Relaxed structures from a DFT study of the aqueous cleavage of the Ge-H bond of GeH(SiH3)F-H (a cluster model of SiGe) by F⁻; 3 further explicit waters

They can include metastable forms and fragments. Learned potentials proposed many of the starting structures.

The reactants' complex (2 F, 1 Ge, 11 H, 3 O and 1 Si atoms, charge -1, singlet), relaxed in B3LYP-D4 in a continuum of water:
18
pbc="F F F"
F 0.667 -2.137 0.042
Ge -0.164 -2.067 -1.593
Si -0.677 0.249 -1.921
H 0.899 -2.679 -2.518
F 0.627 1.325 2.216
O 2.373 0.102 0.704
O -0.64 3.207 0.986
O -0.844 -0.837 2.148
H -1.358 -3.012 -1.38
H -1.438 0.364 -3.191
H -1.502 0.73 -0.788
H 0.582 1.024 -2.01
H 1.901 -0.711 0.459
H 1.726 0.591 1.281
H -0.156 2.466 1.454
H -1.302 2.759 0.44
H -0.389 -1.369 1.473
H -0.302 -0.003 2.199

The products' complex (2 F, 1 Ge, 11 H, 3 O and 1 Si atoms, charge -1, singlet), relaxed in B3LYP-D4 in a continuum of water:
18
pbc="F F F"
F 1.376 -1.502 0.821
Ge -0.586 -1.371 0.679
Si -0.544 -0.931 -1.669
H -2.139 2.394 0.223
F -2.517 -1.149 0.678
O 0.971 2.113 0.523
O 2.978 0.285 -0.289
O -0.458 0.078 1.801
H -0.706 -2.727 1.394
H -1.383 -1.94 -2.368
H 0.827 -0.974 -2.237
H -1.127 0.414 -1.909
H 0.431 1.441 1
H -2.857 2.182 0.358
H 2.955 0.127 -1.245
H 2.413 -0.43 0.097
H -1.357 0.406 1.966
H 1.723 1.587 0.176

An intermediate (2 F, 1 Ge, 11 H, 3 O and 1 Si atoms, charge -1, singlet), relaxed in B3LYP-D4 in a continuum of water:
18
pbc="F F F"
F -1.275 -1.179 1.856
Ge -0.284 0.56 1.541
Si -1.641 0.851 -0.401
H -0.76 1.101 2.899
F 0.758 2.234 1.192
O 1.988 1.521 -1.048
O 1.725 -1.28 -1.422
O -0.132 -2.798 0.104
H 1.03 -0.231 1.536
H -1.446 -0.28 -1.344
H -1.344 2.119 -1.115
H -3.072 0.869 0.007
H 1.563 1.873 -0.227
H 1.554 1.993 -1.775
H 1.716 -0.322 -1.212
H 1.05 -1.701 -0.848
H -0.821 -3.088 -0.513
H -0.608 -2.242 0.771

An intermediate (2 F, 1 Ge, 11 H, 3 O and 1 Si atoms, charge -1, singlet), relaxed in B3LYP-D4 in a continuum of water:
18
pbc="F F F"
F -0.369 1.32 -0.946
Ge 0.925 -0.346 -0.488
Si -0.819 -0.918 1.034
H 0.801 -0.706 -1.975
F 3.121 -1.872 2.104
O -2.542 0.788 -2.336
O 2.213 -1.815 -0.085
O -0.68 3.145 0.933
H 1.967 0.714 -0.112
H -0.534 -2.191 1.747
H -0.971 0.163 2.044
H -2.103 -1.064 0.302
H -2.431 1.237 -3.187
H -1.716 1 -1.83
H 2.701 -1.856 1.12
H 1.852 -2.689 -0.3
H -0.563 2.455 0.232
H -0.852 2.638 1.741

A reactant or product on its own (1 F, 1 Ge, 5 H and 1 Si atoms, singlet), relaxed in B3LYP-D4 in a continuum of water:
8
pbc="F F F"
F 1.905 1.291 0.3
Ge 0.145 0.964 0.619
Si -0.327 -1.035 -0.613
H 0.09 0.849 2.152
H -0.542 2.247 0.121
H -0.121 -0.777 -2.059
H 0.587 -2.111 -0.156
H -1.736 -1.428 -0.363
